Relaxed surfaces of ScC4Ti4O (P4/nmm)

Miller indices refer to the conventional cell with roughly a = 3.1 Å, c = 22.0 Å. A slab's termination, or an adsorbate's site, needn't be the most stable one. Unless it was free, the lattice is the bulk crystal's, which may come from another functional.

A (001) slab (8 C, 2 O, 2 Sc and 8 Ti atoms), relaxed in r2SCAN:
20
Lattice="3.0688 0 0 0 3.0688 0 0 0 34.98" pbc="T T F"
O 0.767 0.767 7.531
Sc 2.302 2.302 7.749
C 2.302 2.302 9.875
Ti 0.767 0.767 10.044
C 0.767 0.767 12.072
Ti 2.302 2.302 12.146
C 2.302 2.302 14.245
Ti 0.767 0.767 14.277
C 0.767 0.767 16.409
Ti 2.302 2.302 16.418
Ti 0.767 0.767 18.562
C 2.302 2.302 18.571
C 0.767 0.767 20.735
Ti 2.302 2.302 20.703
Ti 0.767 0.767 22.834
C 2.302 2.302 22.908
Ti 2.302 2.302 24.936
C 0.767 0.767 25.105
Sc 0.767 0.767 27.231
O 2.302 2.302 27.449
